Relaxed structures: P63/mmc Co(0001) on P63/mmc InGaO3(0001)

7 cells of Co(0001) on 4 of InGaO3(0001), with [1-540] along [11-20]; the film is strained by +1.8% and +1.8% in the plane and −2.0% along its normal. The learned potential PET-MAD placed the film on the substrate, for up to three pairs of terminations. DFT then relaxed up to 6 Å on each side of the interface, with the rest of the substrate held and the rest of the film rigid, and the same atoms of each slab alone.

The strained slab of P63/mmc Co(0001) alone (Co42), relaxed in r2SCAN+rVV10:
42
Lattice="-6.643 0 0 3.3215 -5.753 0 0 0 23.04" pbc="T T F"
Co -2.401 -5.437 6.619
Co -0.028 -4.615 6.619
Co -4.299 -3.793 6.619
Co -1.926 -2.971 6.619
Co 0.446 -2.15 6.619
Co -3.824 -1.328 6.619
Co -1.452 -0.506 6.619
Co -0.982 -5.715 8.518
Co 1.39 -4.893 8.518
Co -2.88 -4.071 8.518
Co -0.508 -3.249 8.518
Co -4.778 -2.427 8.518
Co -2.406 -1.605 8.518
Co -0.033 -0.783 8.518
Co -2.398 -5.437 10.556
Co -0.026 -4.615 10.556
Co -4.296 -3.793 10.556
Co -1.924 -2.971 10.556
Co 0.449 -2.15 10.556
Co -3.822 -1.328 10.556
Co -1.449 -0.506 10.556
Co -0.981 -5.713 12.501
Co 1.391 -4.892 12.501
Co -2.879 -4.07 12.501
Co -0.507 -3.248 12.501
Co -4.777 -2.426 12.501
Co -2.405 -1.604 12.501
Co -0.032 -0.782 12.501
Co -2.405 -5.439 14.462
Co -0.032 -4.618 14.462
Co -4.303 -3.796 14.462
Co -1.93 -2.974 14.462
Co 0.442 -2.152 14.462
Co -3.828 -1.33 14.462
Co -1.456 -0.508 14.462
Co -0.981 -5.713 16.424
Co 1.391 -4.892 16.424
Co -2.879 -4.07 16.424
Co -0.507 -3.248 16.424
Co -4.777 -2.426 16.424
Co -2.405 -1.604 16.424
Co -0.032 -0.782 16.424
